Relaxed structures from a DFT study of these cases:
- an S vacancy with added 2 F near the interface of amorphous SiO2 on monolayer MoS2
- an S vacancy near the interface of amorphous SiO2 on monolayer MoS2

They can include metastable forms and reference structures, such as a clean host or a free molecule. Learned potentials proposed many of the starting structures, and made any amorphous part.

A periodic cell (H8Mo16O86S31Si41, charge -4), relaxed in r2SCAN+rVV10:
182
Lattice="12.6898 0 0 0 10.9897 0 0 0 22.2049" pbc="T T T"
S 0.63 0.154 1.399
S 3.796 0.211 1.409
S 2.239 2.94 1.362
S 5.477 2.965 1.376
S 11.767 2.965 1.425
S 3.81 5.649 1.397
S 0.608 5.735 1.379
S 7.002 5.728 1.441
S 5.393 8.449 1.447
S 6.988 0.218 1.464
S 10.168 0.221 1.478
S 8.602 2.972 1.462
S 10.149 5.735 1.479
S 2.221 8.414 1.455
S 8.576 8.478 1.472
S 11.728 8.453 1.475
Mo 0.707 1.967 2.895
Mo 3.873 2.123 2.878
Mo 2.119 4.754 2.888
Mo 6.999 2.062 3.006
Mo 10.195 2.07 3.006
Mo 5.443 4.756 2.965
Mo 8.558 4.814 3.022
Mo 11.779 4.824 2.982
Mo 0.633 7.505 3.009
Mo 3.8 7.481 2.973
Mo 6.988 7.546 3.014
Mo 10.15 7.559 3.037
Mo 2.197 10.258 2.975
Mo 5.367 10.299 2.987
Mo 8.567 10.299 3.027
Mo 11.763 10.28 3.017
S 10.181 0.237 4.549
S 3.745 0.325 4.491
S 11.896 2.953 4.517
S 3.746 5.569 4.477
S 2.241 8.421 4.536
S 5.352 8.445 4.53
S 6.949 0.225 4.557
S 0.704 0.256 4.558
S 5.343 2.973 4.551
S 8.596 2.978 4.576
S 0.671 5.629 4.575
S 6.964 5.714 4.565
S 10.186 5.705 4.562
S 11.764 8.445 4.593
S 8.555 8.467 4.587
H 10.893 0.924 6.438
H 4.873 9.061 6.511
H 10.897 6.31 6.628
O 11.077 1.134 7.375
O 4.667 9.308 7.439
O 10.956 6.496 7.594
H 10.262 8.192 7.62
O 10.93 3.845 7.69
O 9.777 9.014 7.808
O 0.639 2.638 7.862
Si 11.692 2.457 7.994
O 7.265 9.821 8.051
Si 5.701 10.003 8.423
Si 10.814 5.2 8.549
O 5.319 0.576 8.676
Si 8.482 9.001 8.733
O 3.146 2.118 8.845
Si 1.577 2.293 9.134
O 8.001 7.501 9.148
O 9.357 5.23 9.292
Si 4.592 1.744 9.482
O 5.567 3.027 9.515
O 6.622 5.332 9.536
O 11.478 2.223 9.636
O 12.015 5.202 9.662
O 1.007 0.883 9.778
Si 8.051 6.047 9.796
O 5.561 9.292 9.886
O 8.809 9.726 10.159
O 1.335 3.469 10.26
Si 5.573 4.408 10.334
Si 12.208 1.03 10.434
O 4.066 4.979 10.356
O 1.699 6.048 10.433
O 11.277 10.696 10.45
Si 0.594 4.868 10.589
O 3.832 7.511 10.761
Si 9.769 10.629 11.04
O 9.172 1.163 11.139
O 4.405 1.415 11.07
Si 3.171 6.097 11.083
Si 4.61 8.858 11.078
O 8.118 6.021 11.429
O 3.484 9.989 11.381
O 5.933 4.282 11.931
O 12.507 1.42 11.995
O 10.575 5.946 11.966
Si 3.783 0.397 12.142
O 9.18 3.607 12.192
O 0.194 4.938 12.191
Si 9.171 5.237 12.349
O 7.036 2.046 12.418
Si 8.663 2.077 12.37
O 5.553 8.681 12.399
O 0.79 10.002 12.531
O 9.804 10.042 12.57
O 2.421 1.046 12.718
O 3.089 5.872 12.704
O 12.574 7.551 12.735
Si 11.922 6.072 12.841
Si 0.877 0.6 12.891
Si 6.137 3.202 13.108
O 4.846 0.028 13.322
Si 0.723 8.703 13.484
Si 5.856 9.767 13.564
O 7.377 10.283 13.556
O 9.134 1.29 13.732
O 4.731 2.713 13.759
O 2.228 8.139 13.763
Si 8.934 10.653 13.803
O 8.918 5.557 13.906
Si 2.821 6.659 14.093
O 0.452 0.813 14.429
O 6.998 3.75 14.382
O 11.48 5.91 14.396
O 4.238 6.77 14.89
O 0.06 9.221 14.889
Si 9.985 5.99 15.038
O 5.595 9.056 14.981
O 1.71 5.94 15.053
O 9.436 10.05 15.198
Si 4.157 2.762 15.284
O 2.915 3.761 15.321
O 9.453 7.44 15.508
Si 0.321 10.674 15.584
O 3.674 1.306 15.778
Si 4.907 7.885 15.858
Si 6.88 3.562 15.995
Si 1.938 4.748 16.142
O 10.015 4.923 16.245
O 5.303 3.335 16.279
Si 9.318 8.854 16.286
O 1.721 10.614 16.38
O 11.852 0.19 16.545
O 7.703 2.259 16.52
O 0.627 3.887 16.602
O 3.732 8.561 16.735
O 7.481 4.833 16.803
O 6.033 7.304 16.883
Si 2.757 0.713 16.977
O 7.91 9.058 17.076
O 10.575 8.906 17.271
Si 8.974 4.879 17.49
O 2.61 5.32 17.502
O 9.715 1.057 17.706
O 1.955 1.904 17.702
Si 11.275 0.761 17.941
Si 8.494 2.075 17.94
Si 0.738 2.949 17.959
Si 6.759 8.308 17.977
O 3.684 10.913 18.02
Si 3.913 9.316 18.172
O 12.079 2.127 18.286
O 9.139 3.519 18.34
O 9.294 6.183 18.339
O 0.059 8.4 18.612
O 5.495 9.164 18.562
Si 11.248 8.999 18.746
O 7.43 1.536 19.015
Si 2.223 5.163 19.105
O 2.774 8.705 19.121
O 11.392 10.597 19.071
O 1.142 3.933 19.165
O 7.531 7.733 19.261
O 1.492 6.492 19.623
Si 1.33 8.099 19.616
Si 9 7.117 19.651
O 10.207 8.223 19.719
O 3.589 4.854 19.883
H 7.58 1.578 19.964
H 3.638 4.921 20.849
O 8.864 6.204 20.927
O 0.863 8.764 20.977
H 9.387 6.18 21.757
H 1.368 8.684 21.819

A periodic cell (H8Mo16O86S31Si41, charge -4), relaxed in r2SCAN+rVV10:
182
Lattice="12.6898 0 0 0 10.9897 0 0 0 22.2049" pbc="T T T"
S 0.462 0.069 1.444
S 2.075 2.864 1.408
S 5.308 2.878 1.413
S 3.631 5.563 1.442
S 0.437 5.656 1.426
S 3.626 0.126 1.453
S 6.82 0.131 1.504
S 10.003 0.135 1.518
S 8.437 2.881 1.493
S 11.609 2.884 1.469
S 6.832 5.646 1.468
S 9.982 5.654 1.509
S 2.053 8.328 1.505
S 5.22 8.364 1.487
S 8.409 8.398 1.51
S 11.564 8.372 1.517
Mo 0.553 1.879 2.938
Mo 3.707 2.039 2.921
Mo 1.935 4.671 2.938
Mo 6.833 1.976 3.041
Mo 10.029 1.983 3.043
Mo 5.276 4.669 2.999
Mo 8.392 4.728 3.046
Mo 11.6 4.753 3.023
Mo 3.632 7.395 3.018
Mo 6.819 7.461 3.048
Mo 2.027 10.172 3.022
Mo 5.2 10.213 3.027
Mo 0.463 7.424 3.057
Mo 9.98 7.471 3.076
Mo 8.401 10.216 3.068
Mo 11.594 10.197 3.062
S 3.579 0.24 4.535
S 11.733 2.877 4.545
S 3.579 5.478 4.516
S 6.783 0.142 4.596
S 0.538 0.172 4.605
S 10.012 0.157 4.598
S 5.181 2.89 4.588
S 8.43 2.897 4.606
S 0.482 5.555 4.633
S 6.799 5.627 4.593
S 9.996 5.616 4.599
S 2.075 8.336 4.584
S 5.188 8.359 4.57
S 8.385 8.381 4.625
S 11.59 8.357 4.636
H 10.943 0.985 6.442
H 4.842 9.044 6.558
H 11.501 6.465 6.74
O 11.117 1.182 7.38
O 4.682 9.305 7.49
O 11.138 6.578 7.638
H 10.285 8.214 7.552
O 11.022 3.905 7.679
O 9.8 9.032 7.75
O 0.703 2.67 7.861
Si 11.754 2.502 7.989
O 7.296 9.848 8.019
Si 5.741 10.029 8.424
Si 10.928 5.256 8.544
O 5.367 0.606 8.653
Si 8.52 9.035 8.693
O 3.205 2.147 8.83
Si 1.639 2.317 9.131
O 8.029 7.546 9.134
O 9.458 5.329 9.246
Si 4.65 1.773 9.467
O 5.632 3.049 9.503
O 6.72 5.336 9.513
O 11.538 2.26 9.629
O 12.094 5.196 9.69
O 1.061 0.907 9.768
Si 8.128 6.09 9.771
O 5.638 9.353 9.909
O 8.867 9.771 10.109
O 1.414 3.48 10.274
Si 5.655 4.434 10.315
O 4.154 5.021 10.335
Si 12.262 1.061 10.423
O 1.777 6.062 10.433
O 11.331 10.728 10.436
Si 0.678 4.88 10.609
O 3.9 7.548 10.737
Si 9.817 10.661 11.01
O 9.222 1.194 11.117
O 4.46 1.442 11.055
Si 3.253 6.13 11.068
Si 4.67 8.895 11.078
O 8.203 6.055 11.403
O 3.535 10.018 11.377
O 6.01 4.313 11.914
O 12.56 1.449 11.985
O 10.655 5.954 11.96
Si 3.836 0.43 12.13
O 9.236 3.633 12.176
O 0.282 4.962 12.212
Si 9.241 5.263 12.334
O 7.092 2.071 12.41
Si 8.719 2.103 12.353
O 5.594 8.707 12.411
O 0.846 10.032 12.52
O 9.835 10.061 12.537
O 2.474 1.081 12.706
O 3.18 5.908 12.691
O 12.638 7.576 12.727
Si 11.995 6.094 12.844
Si 0.931 0.63 12.879
Si 6.199 3.235 13.094
O 4.899 0.067 13.312
Si 0.786 8.731 13.471
Si 5.9 9.801 13.568
O 7.424 10.309 13.56
O 9.193 1.311 13.711
O 4.788 2.752 13.742
O 2.294 8.17 13.744
Si 8.984 10.675 13.782
O 8.98 5.587 13.889
Si 2.888 6.691 14.077
O 0.504 0.841 14.417
O 7.057 3.782 14.371
O 11.538 5.947 14.397
O 4.294 6.803 14.89
O 0.125 9.245 14.877
O 1.768 5.97 15.027
Si 10.038 6.022 15.029
O 5.625 9.105 14.989
O 9.5 10.072 15.173
Si 4.212 2.796 15.266
O 2.966 3.79 15.301
O 9.497 7.468 15.501
Si 0.38 10.699 15.572
O 3.734 1.34 15.762
Si 4.952 7.921 15.861
Si 6.932 3.596 15.982
Si 1.99 4.779 16.118
O 10.065 4.955 16.238
O 5.355 3.374 16.262
Si 9.366 8.887 16.271
O 1.782 10.646 16.363
O 11.911 0.207 16.536
O 7.751 2.291 16.508
O 0.678 3.919 16.577
O 3.772 8.581 16.745
O 7.531 4.866 16.794
O 6.085 7.343 16.878
Si 2.815 0.749 16.96
O 7.956 9.104 17.054
O 10.616 8.936 17.264
Si 9.024 4.91 17.482
O 2.66 5.351 17.48
O 9.769 1.09 17.677
O 2.009 1.941 17.681
Si 11.327 0.789 17.924
Si 8.548 2.103 17.923
Si 0.787 2.982 17.934
Si 6.811 8.355 17.964
O 3.737 10.95 18.008
Si 3.959 9.352 18.173
O 12.131 2.157 18.264
O 9.189 3.548 18.329
O 9.342 6.211 18.337
O 0.111 8.443 18.592
O 5.544 9.203 18.555
Si 11.296 9.031 18.736
O 7.491 1.556 19.001
O 1.185 3.969 19.14
Si 2.269 5.197 19.081
O 2.817 8.758 19.132
O 11.434 10.631 19.061
O 7.59 7.786 19.246
O 1.544 6.529 19.599
Si 9.048 7.152 19.645
Si 1.372 8.136 19.608
O 10.265 8.248 19.714
H 7.644 1.603 19.949
O 3.63 4.881 19.867
H 3.663 4.94 20.835
O 8.883 6.24 20.917
O 0.881 8.777 20.971
H 9.367 6.194 21.77
H 1.339 8.655 21.836

A periodic cell (H8Mo16O86S31Si41, charge -3, net moment 1 μB), relaxed in r2SCAN+rVV10:
182
Lattice="12.6898 0 0 0 10.9897 0 0 0 22.2049" pbc="T T T"
S 3.791 0.042 1.4
S 0.613 0.079 1.435
S 2.206 2.828 1.37
S 5.409 2.836 1.402
S 11.708 2.86 1.43
S 3.76 5.543 1.415
S 0.565 5.626 1.4
S 6.962 0.087 1.471
S 10.139 0.104 1.492
S 8.554 2.848 1.467
S 6.944 5.592 1.46
S 10.104 5.623 1.481
S 2.19 8.309 1.484
S 5.364 8.311 1.459
S 11.7 8.35 1.489
S 8.536 8.357 1.487
Mo 3.8 1.893 2.873
Mo 0.653 1.951 2.936
Mo 2.077 4.64 2.905
Mo 6.955 1.929 3.007
Mo 10.147 1.951 3.02
Mo 5.364 4.637 2.985
Mo 8.52 4.685 3.024
Mo 11.716 4.711 2.992
Mo 0.593 7.399 3.025
Mo 3.768 7.369 2.994
Mo 6.949 7.413 3.027
Mo 10.115 7.443 3.046
Mo 2.213 10.164 2.995
Mo 5.351 10.155 3.001
Mo 8.538 10.177 3.042
Mo 11.735 10.179 3.032
S 3.743 0.168 4.532
S 5.277 2.816 4.526
S 11.818 2.872 4.547
S 3.691 5.465 4.499
S 6.924 0.102 4.569
S 10.149 0.119 4.571
S 0.678 0.172 4.554
S 8.541 2.853 4.58
S 0.612 5.519 4.588
S 6.917 5.573 4.57
S 10.125 5.59 4.571
S 2.203 8.318 4.552
S 5.33 8.31 4.556
S 8.519 8.342 4.597
S 11.726 8.34 4.603
H 10.953 0.999 6.442
H 4.864 9.053 6.554
H 11.337 6.449 6.739
O 11.095 1.202 7.381
O 4.646 9.354 7.455
H 10.261 8.22 7.623
O 10.98 3.915 7.686
O 11.069 6.581 7.664
O 9.743 9.035 7.738
O 0.666 2.692 7.88
Si 11.719 2.519 8.015
O 7.252 9.849 8.02
Si 5.7 10.043 8.431
Si 10.871 5.254 8.575
O 5.327 0.618 8.669
Si 8.477 9.043 8.706
O 3.163 2.154 8.845
O 8.003 7.55 9.147
Si 1.598 2.328 9.154
O 9.401 5.314 9.271
Si 4.61 1.786 9.485
O 5.586 3.067 9.503
O 6.667 5.356 9.523
O 11.491 2.271 9.645
O 12.044 5.2 9.707
O 1.014 0.917 9.777
Si 8.079 6.096 9.794
O 5.583 9.341 9.896
O 8.822 9.785 10.114
O 1.367 3.488 10.296
Si 5.603 4.448 10.321
O 4.103 5.036 10.33
Si 12.217 1.07 10.438
O 1.724 6.072 10.439
O 11.284 10.739 10.441
Si 0.63 4.888 10.63
O 3.839 7.564 10.745
Si 9.771 10.674 11.021
O 9.176 1.206 11.125
O 4.425 1.463 11.072
Si 3.202 6.141 11.072
Si 4.619 8.906 11.08
O 8.153 6.061 11.424
O 3.496 10.041 11.373
O 5.954 4.324 11.918
O 12.514 1.458 11.998
O 10.607 5.966 11.975
Si 3.795 0.446 12.141
O 9.194 3.642 12.187
O 0.233 4.974 12.229
O 7.047 2.086 12.418
Si 8.673 2.114 12.363
Si 9.195 5.27 12.352
O 5.552 8.721 12.405
O 0.805 10.044 12.526
O 9.79 10.071 12.543
O 2.43 1.095 12.711
O 3.135 5.912 12.691
O 12.59 7.588 12.735
Si 0.89 0.641 12.89
Si 11.946 6.108 12.86
Si 6.15 3.247 13.1
O 4.853 0.074 13.323
Si 0.744 8.741 13.475
Si 5.856 9.809 13.569
O 7.379 10.319 13.565
O 9.148 1.32 13.719
O 4.743 2.759 13.748
O 2.251 8.178 13.741
Si 8.939 10.684 13.789
O 8.938 5.589 13.908
Si 2.839 6.697 14.075
O 0.466 0.85 14.428
O 7.004 3.806 14.373
O 11.493 5.962 14.413
O 4.24 6.806 14.896
O 0.088 9.252 14.884
O 1.71 5.976 15.013
Si 9.994 6.027 15.047
O 5.583 9.103 14.986
O 9.457 10.078 15.177
Si 4.166 2.809 15.272
O 2.917 3.8 15.3
O 9.447 7.471 15.517
Si 0.341 10.705 15.579
O 3.689 1.353 15.771
Si 4.902 7.927 15.86
Si 6.883 3.614 15.983
Si 1.932 4.787 16.105
O 5.307 3.392 16.267
O 10.026 4.964 16.257
Si 9.32 8.896 16.275
O 1.74 10.654 16.374
O 11.868 0.208 16.542
O 7.704 2.304 16.495
O 0.624 3.923 16.569
O 3.727 8.597 16.743
O 7.49 4.876 16.803
O 6.035 7.35 16.878
Si 2.77 0.762 16.968
O 7.909 9.114 17.056
O 10.57 8.941 17.271
Si 8.979 4.908 17.496
O 2.595 5.374 17.465
O 9.72 1.09 17.669
O 1.959 1.952 17.686
Si 11.278 0.796 17.922
Si 8.494 2.1 17.909
Si 0.734 2.991 17.928
Si 6.761 8.363 17.958
O 3.692 10.964 18.017
Si 3.916 9.367 18.169
O 12.079 2.166 18.264
O 9.134 3.54 18.336
O 9.306 6.194 18.373
O 0.064 8.453 18.612
O 5.499 9.213 18.556
Si 11.248 9.043 18.74
O 7.43 1.542 18.976
O 1.128 3.985 19.133
Si 2.218 5.207 19.064
O 2.778 8.767 19.133
O 11.383 10.642 19.067
O 7.54 7.788 19.239
O 1.508 6.538 19.611
Si 8.997 7.168 19.647
Si 1.337 8.145 19.605
O 10.22 8.256 19.722
O 3.588 4.878 19.831
H 7.594 1.56 19.923
H 3.635 4.933 20.796
O 8.798 6.321 20.966
O 0.863 8.784 20.983
H 9.401 6.211 21.725
H 1.371 8.683 21.814

A periodic cell (H8Mo16O86S31Si41, charge -3, net moment 1 μB), relaxed in r2SCAN+rVV10:
182
Lattice="12.6898 0 0 0 10.9897 0 0 0 22.2049" pbc="T T T"
S 2.13 2.821 1.425
S 3.714 0.036 1.455
S 0.534 0.071 1.487
S 6.883 0.079 1.527
S 10.06 0.097 1.547
S 5.33 2.827 1.458
S 8.475 2.839 1.522
S 11.63 2.853 1.484
S 3.68 5.534 1.469
S 0.486 5.618 1.454
S 6.866 5.584 1.51
S 10.024 5.615 1.531
S 2.112 8.301 1.538
S 5.285 8.304 1.512
S 11.623 8.344 1.539
S 8.457 8.351 1.54
Mo 3.721 1.886 2.929
Mo 0.577 1.941 2.988
Mo 1.995 4.633 2.96
Mo 5.285 4.629 3.038
Mo 11.635 4.706 3.045
Mo 3.689 7.361 3.047
Mo 2.134 10.156 3.049
Mo 6.876 1.921 3.063
Mo 10.068 1.943 3.075
Mo 8.441 4.676 3.075
Mo 0.513 7.392 3.077
Mo 6.87 7.405 3.078
Mo 10.036 7.434 3.097
Mo 5.272 10.147 3.056
Mo 8.459 10.169 3.097
Mo 11.656 10.172 3.085
S 6.846 0.094 4.625
S 10.071 0.111 4.626
S 0.6 0.164 4.607
S 3.663 0.159 4.589
S 5.198 2.81 4.581
S 8.463 2.846 4.635
S 11.742 2.865 4.596
S 0.528 5.516 4.644
S 3.612 5.457 4.553
S 6.838 5.565 4.622
S 10.041 5.582 4.622
S 2.124 8.31 4.605
S 5.252 8.301 4.607
S 8.441 8.332 4.65
S 11.646 8.332 4.654
H 10.952 0.998 6.477
H 4.844 9.02 6.603
H 11.495 6.489 6.775
O 11.108 1.207 7.412
O 4.661 9.312 7.516
H 10.282 8.22 7.593
O 11.012 3.929 7.691
O 11.123 6.601 7.666
O 9.769 9.036 7.722
O 0.69 2.697 7.879
Si 11.744 2.53 8.022
O 7.277 9.853 8.009
Si 5.73 10.044 8.44
O 5.352 0.623 8.644
Si 10.916 5.274 8.572
Si 8.506 9.051 8.691
O 3.191 2.162 8.831
Si 1.629 2.34 9.15
O 8.028 7.564 9.15
O 9.447 5.345 9.265
Si 4.639 1.792 9.463
O 5.616 3.072 9.477
O 6.713 5.357 9.505
O 11.527 2.294 9.657
O 12.086 5.211 9.708
O 1.047 0.933 9.783
Si 8.116 6.108 9.788
O 5.644 9.384 9.929
O 8.86 9.802 10.093
O 1.411 3.504 10.291
Si 5.636 4.455 10.291
O 4.139 5.051 10.297
Si 12.251 1.088 10.444
O 1.763 6.089 10.438
O 11.32 10.756 10.442
Si 0.672 4.902 10.628
O 3.892 7.576 10.721
Si 9.803 10.686 11.007
O 9.206 1.217 11.116
O 4.46 1.466 11.051
Si 3.249 6.156 11.051
Si 4.66 8.918 11.085
O 8.186 6.064 11.419
O 3.527 10.045 11.374
O 5.977 4.328 11.889
O 12.548 1.472 12.005
O 10.642 5.971 11.974
Si 3.83 0.456 12.128
O 9.228 3.649 12.183
O 0.275 4.988 12.229
Si 9.23 5.277 12.349
O 7.079 2.096 12.413
Si 8.705 2.122 12.355
O 5.573 8.72 12.423
O 0.839 10.056 12.519
O 9.815 10.076 12.528
O 2.468 1.107 12.701
O 3.194 5.927 12.673
O 12.622 7.598 12.729
Si 0.929 0.652 12.887
Si 11.982 6.117 12.858
Si 6.174 3.262 13.075
O 4.891 0.09 13.311
Si 0.783 8.75 13.462
Si 5.884 9.821 13.572
O 7.41 10.321 13.571
O 9.18 1.325 13.71
O 4.772 2.767 13.729
O 2.292 8.188 13.718
Si 8.972 10.69 13.778
O 8.976 5.593 13.906
Si 2.88 6.708 14.054
O 7.018 3.849 14.342
O 0.518 0.855 14.43
O 11.527 5.974 14.413
O 4.271 6.823 14.893
O 0.136 9.255 14.878
O 1.743 5.984 14.982
Si 10.028 6.035 15.047
O 5.6 9.133 14.996
O 9.501 10.083 15.163
Si 4.198 2.82 15.252
O 2.95 3.812 15.279
O 9.472 7.478 15.515
Si 0.386 10.706 15.575
O 3.718 1.368 15.761
Si 6.915 3.637 15.949
Si 4.926 7.944 15.858
Si 1.958 4.797 16.077
O 5.342 3.398 16.247
O 10.059 4.979 16.265
Si 9.36 8.906 16.265
O 7.747 2.322 16.43
O 1.783 10.657 16.378
O 11.909 0.202 16.535
O 0.651 3.93 16.535
O 7.518 4.892 16.782
O 3.757 8.605 16.756
O 6.064 7.367 16.875
Si 2.8 0.781 16.959
O 7.945 9.14 17.045
O 10.606 8.942 17.264
O 2.615 5.387 17.439
Si 9 4.909 17.493
O 9.741 1.086 17.606
O 1.98 1.967 17.674
Si 11.297 0.804 17.898
Si 8.517 2.095 17.858
Si 0.749 3.007 17.901
Si 6.801 8.378 17.943
O 3.738 0.005 18.008
O 12.092 2.18 18.23
Si 3.952 9.394 18.168
O 9.136 3.528 18.314
O 9.321 6.18 18.394
O 5.553 9.266 18.533
O 0.105 8.489 18.616
Si 11.28 9.058 18.736
H 6.989 0.806 18.96
O 7.518 1.604 19.015
Si 2.238 5.22 19.036
O 1.133 4.011 19.101
O 2.821 8.806 19.146
O 11.391 10.66 19.054
O 7.576 7.812 19.226
O 1.555 6.562 19.587
Si 1.377 8.168 19.61
Si 9.025 7.177 19.653
O 10.256 8.258 19.712
O 3.605 4.864 19.799
H 3.652 4.899 20.764
O 8.8 6.366 20.987
O 0.901 8.783 20.995
H 9.388 6.234 21.754
H 1.383 8.66 21.84

A periodic cell (H8Mo16O86S31Si41, charge -2), relaxed in r2SCAN+rVV10:
182
Lattice="12.6898 0 0 0 10.9897 0 0 0 22.2049" pbc="T T T"
S 2.473 2.802 1.343
S 4.065 0.014 1.381
S 5.687 2.806 1.377
S 11.974 2.818 1.426
S 4.001 5.513 1.427
S 0.86 5.58 1.416
S 0.881 0.108 1.454
S 7.238 0.054 1.455
S 10.41 0.075 1.487
S 8.828 2.818 1.46
S 7.222 5.563 1.452
S 10.385 5.588 1.471
S 2.456 8.293 1.477
S 5.631 8.281 1.452
S 8.813 8.328 1.483
S 11.975 8.325 1.491
Mo 4.071 1.879 2.832
Mo 2.33 4.551 2.944
Mo 7.224 1.898 2.992
Mo 10.412 1.92 3.022
Mo 0.911 2.038 2.957
Mo 5.628 4.603 2.966
Mo 8.802 4.651 3.018
Mo 11.976 4.66 2.995
Mo 0.871 7.377 3.027
Mo 4.031 7.351 2.993
Mo 7.218 7.387 3.018
Mo 10.394 7.412 3.039
Mo 5.628 10.132 2.987
Mo 8.807 10.148 3.035
Mo 2.489 10.156 2.987
Mo 12.008 10.165 3.028
S 0.95 0.191 4.529
S 4.025 0.161 4.506
S 5.541 2.785 4.505
S 3.964 5.436 4.496
S 5.604 8.288 4.549
S 7.195 0.075 4.561
S 10.415 0.081 4.567
S 8.8 2.82 4.574
S 12.056 2.865 4.574
S 0.871 5.485 4.585
S 7.182 5.539 4.553
S 10.395 5.565 4.569
S 2.473 8.311 4.553
S 8.79 8.31 4.586
S 12.002 8.322 4.596
H 10.955 0.985 6.474
H 4.94 9.017 6.559
H 11.028 6.385 6.731
O 11.038 1.218 7.41
O 4.626 9.422 7.383
O 10.9 3.918 7.71
O 10.965 6.566 7.685
H 10.223 8.23 7.709
O 9.682 9.037 7.762
O 0.595 2.71 7.917
O 7.204 9.859 8.038
Si 11.651 2.532 8.065
Si 5.647 10.062 8.433
Si 10.777 5.248 8.619
O 5.258 0.629 8.681
Si 8.419 9.047 8.742
O 3.086 2.156 8.873
Si 1.526 2.343 9.196
O 7.95 7.55 9.167
O 9.305 5.289 9.307
Si 4.542 1.799 9.502
O 5.504 3.089 9.488
O 6.576 5.384 9.533
O 11.413 2.287 9.685
O 11.957 5.209 9.736
O 0.935 0.931 9.807
Si 7.996 6.098 9.827
O 5.498 9.323 9.87
O 8.758 9.782 10.15
O 1.288 3.503 10.332
Si 5.508 4.467 10.316
O 4.008 5.055 10.315
Si 12.142 1.082 10.477
O 1.629 6.088 10.461
O 11.211 10.752 10.46
Si 0.543 4.902 10.666
O 3.741 7.582 10.736
O 9.097 1.209 11.148
O 4.382 1.48 11.09
Si 3.116 6.157 11.074
Si 4.536 8.915 11.07
Si 9.704 10.682 11.052
O 3.432 10.068 11.355
O 8.065 6.06 11.454
O 5.847 4.33 11.91
O 12.439 1.47 12.034
O 10.521 5.984 12.009
Si 3.732 0.458 12.148
O 9.122 3.647 12.202
O 0.146 4.988 12.262
O 6.967 2.103 12.431
Si 8.593 2.123 12.383
Si 9.115 5.273 12.381
O 5.476 8.727 12.388
O 0.732 10.059 12.541
O 9.739 10.083 12.574
O 2.365 1.112 12.702
O 3.074 5.93 12.694
O 12.509 7.6 12.768
Si 0.83 0.654 12.91
Si 11.861 6.123 12.897
Si 6.05 3.26 13.093
O 4.773 0.065 13.337
Si 0.673 8.756 13.49
O 7.309 10.329 13.534
Si 5.792 9.807 13.556
O 9.065 1.33 13.741
O 4.648 2.754 13.742
O 2.186 8.199 13.738
Si 8.862 10.695 13.802
O 8.857 5.573 13.94
Si 2.763 6.716 14.074
O 6.885 3.852 14.362
O 11.406 5.971 14.45
O 0.442 0.863 14.457
O 4.152 6.821 14.919
O 0.03 9.267 14.906
O 1.616 5.998 14.993
O 5.559 9.085 14.973
Si 9.905 6.025 15.079
O 9.348 10.081 15.198
Si 4.062 2.82 15.26
O 2.823 3.824 15.281
O 9.34 7.467 15.538
Si 0.265 10.721 15.602
O 3.563 1.372 15.767
Si 4.832 7.949 15.859
Si 6.776 3.637 15.967
Si 1.829 4.806 16.08
O 5.204 3.391 16.264
O 9.932 4.976 16.305
Si 9.247 8.893 16.289
O 11.758 0.231 16.519
O 7.607 2.322 16.452
O 0.522 3.941 16.544
O 1.63 10.674 16.459
O 3.674 8.674 16.722
O 7.38 4.892 16.802
O 5.937 7.372 16.913
Si 2.666 0.806 16.99
O 7.858 9.112 17.119
O 10.527 8.93 17.25
O 2.484 5.402 17.442
Si 8.858 4.906 17.518
O 9.608 1.099 17.637
O 1.867 2.003 17.71
Si 11.167 0.819 17.898
Si 8.373 2.095 17.881
Si 0.618 3.026 17.913
O 3.628 0.042 18.032
Si 6.676 8.378 17.982
O 11.968 2.189 18.242
Si 3.85 9.43 18.152
O 8.982 3.531 18.352
O 9.168 6.181 18.424
O 5.441 9.296 18.549
O 12.671 8.481 18.681
Si 11.159 9.064 18.735
H 6.742 0.87 18.881
O 7.373 1.577 19.029
Si 2.118 5.225 19.035
O 11.278 10.666 19.047
O 0.99 4.039 19.114
O 2.72 8.809 19.112
O 7.407 7.795 19.294
O 1.476 6.573 19.625
Si 1.293 8.178 19.614
Si 8.886 7.194 19.663
O 10.103 8.286 19.695
O 3.49 4.833 19.78
H 3.537 4.846 20.743
O 0.897 8.812 21.025
O 8.883 6.422 21.051
H 8.109 6.205 21.588
H 1.49 8.736 21.791
